Relaxed surfaces of La2Sn3Tl5 (Cmmm)

Miller indices refer to the conventional cell with roughly a = 4.8 Å, b = 25.0 Å, c = 4.8 Å. A slab's termination, or an adsorbate's site, needn't be the most stable one. Unless it was free, the lattice is the bulk crystal's, which may come from another functional.

A (010) slab (2 La, 3 Sn and 5 Tl atoms), relaxed in r2SCAN:
10
Lattice="4.8272 0 0 0 4.8678 0 0 0 25.5687" pbc="T T F"
Tl 0 0 7.774
Tl 2.414 2.434 7.8
Sn 0 2.434 10.227
La 2.414 0 10.537
Sn 0 0 12.784
Tl 2.414 2.434 12.784
La 2.414 0 15.032
Sn 0 2.434 15.342
Tl 0 0 17.795
Tl 2.414 2.434 17.769

A (010) slab with O added as an adsorbate (4 La, 1 O, 6 Sn and 10 Tl atoms), relaxed in r2SCAN with the first 12 atoms held:
21
Lattice="4.8272 4.8678 0 -4.8272 4.8678 0 0 0 25.5687" pbc="T T F"
Tl 0 0 6.524
Tl -2.414 2.434 6.55
Tl 2.414 2.434 6.55
Tl 0 4.868 6.524
Sn 0 2.434 8.977
Sn 0 7.302 8.977
La -2.414 4.868 9.287
La 2.414 4.868 9.287
Sn 0 0 11.534
Tl -2.414 2.434 11.534
Tl 2.414 2.434 11.534
Sn 0 4.868 11.534
La -2.414 4.868 13.82
La 2.414 4.868 13.948
Sn 0 2.434 13.966
Sn 0 7.302 13.986
O 2.414 4.868 16.102
Tl -1.83 2.37 16.816
Tl 1.83 2.498 16.816
Tl 0.035 5.459 16.79
Tl -0.035 9.144 16.79

A (010) slab (4 La, 6 Sn and 10 Tl atoms), relaxed in r2SCAN with the first 12 atoms held:
20
Lattice="4.8272 4.8678 0 -4.8272 4.8678 0 0 0 25.5687" pbc="T T F"
Tl 0 0 6.524
Tl -2.414 2.434 6.55
Tl 2.414 2.434 6.55
Tl 0 4.868 6.524
Sn 0 2.434 8.977
Sn 0 7.302 8.977
La -2.414 4.868 9.287
La 2.414 4.868 9.287
Sn 0 0 11.534
Tl -2.414 2.434 11.534
Tl 2.414 2.434 11.534
Sn 0 4.868 11.534
La -2.414 4.868 13.783
La 2.414 4.868 13.783
Sn 0 2.434 14.145
Sn 0 7.302 14.141
Tl -2.411 2.433 16.564
Tl 2.411 2.435 16.564
Tl -0.001 4.874 16.568
Tl 0.001 9.73 16.568
